Relaxed structures from a DFT study of the aqueous cleavage of the Si-Si bond of Si(BH3⁻)(SiH3)(OH)-SiH3 (a cluster model of silicon with boron) by HF2⁻; 3 further explicit waters

They can include metastable forms and fragments. Learned potentials proposed many of the starting structures.

The reactants' complex (1 B, 2 F, 17 H, 4 O and 3 Si atoms, charge -2, singlet), relaxed in B3LYP-D4 in a continuum of water:
27
pbc="F F F"
B -1.54 0.522 -2.697
Si -0.59 -0.583 -1.328
O -0.306 0.288 0.115
Si -1.713 -2.56 -0.678
Si 1.535 -1.395 -1.975
F 1.942 1.566 2.916
F -0.021 2.542 3.623
O 1.746 2.219 0.254
O -1.866 2.036 1.586
O 1.105 -0.835 2.135
H -2.635 0.867 -2.239
H -1.698 -0.178 -3.705
H -0.847 1.511 -2.963
H 0.173 -0.19 0.84
H -1.86 -3.503 -1.827
H -3.094 -2.294 -0.174
H -1.02 -3.324 0.404
H 1.435 -2.381 -3.093
H 2.444 -0.31 -2.454
H 2.269 -2.087 -0.871
H 0.894 2.096 3.311
H 1.915 2.049 1.205
H 1 1.613 0.058
H -1.363 1.411 1.015
H -1.248 2.239 2.316
H 1.496 0.011 2.468
H 1.848 -1.33 1.758

The products' complex (1 B, 2 F, 17 H, 4 O and 3 Si atoms, charge -2, singlet), relaxed in B3LYP-D4 in a continuum of water:
27
pbc="F F F"
B 2.55 1.418 0.097
Si 0.792 1.278 1.007
O -0.514 0.781 0.1
Si 0.612 -0.035 2.979
Si -0.156 -2.534 -0.282
F 0.311 2.777 1.586
F -0.685 1.083 -2.404
O -3.175 0.213 -2.197
O 1.68 0.073 -2.876
O -3.037 0.073 0.675
H 2.852 0.31 -0.359
H 2.466 2.254 -0.809
H 3.398 1.764 0.926
H -2.081 0.314 0.555
H 1.231 -1.383 2.821
H 1.314 0.612 4.128
H -0.798 -0.262 3.416
H 0.006 -4.004 -0.436
H -0.985 -2.274 0.919
H -0.828 -2.001 -1.489
H -0.529 0.928 -0.9
H -2.245 0.534 -2.327
H -3.247 0.109 -1.226
H 0.77 0.449 -2.738
H 2.141 0.283 -2.043
H -3.022 -0.839 1.002
H 1.181 -1.921 -0.123

An intermediate (1 B, 2 F, 17 H, 4 O and 3 Si atoms, charge -2, singlet), relaxed in B3LYP-D4 in a continuum of water:
27
pbc="F F F"
B 2.311 1.228 0.352
Si 0.635 0.618 1.213
O -0.526 0.055 0.134
Si 0.808 -1.002 2.945
Si -2.701 -1.869 1.572
F -0.155 1.867 1.996
F -1.626 0.662 -3.664
O -2.098 1.992 -1.2
O 2.458 0.369 -2.789
O -0.041 -0.628 -2.428
H 2.873 0.227 -0.107
H 2.047 2.033 -0.546
H 3.035 1.751 1.203
H -1.244 -0.566 0.537
H 1.049 -2.372 2.408
H 1.985 -0.685 3.812
H -0.367 -1.082 3.858
H -3.947 -2.44 0.896
H -2.243 -3.157 2.25
H -3.403 -1.257 2.781
H -0.921 0.089 -3.14
H -2.045 1.651 -2.112
H -1.557 1.353 -0.687
H 2.429 1.174 -3.33
H 2.572 0.691 -1.868
H -0.198 -0.413 -1.468
H 0.873 -0.289 -2.619
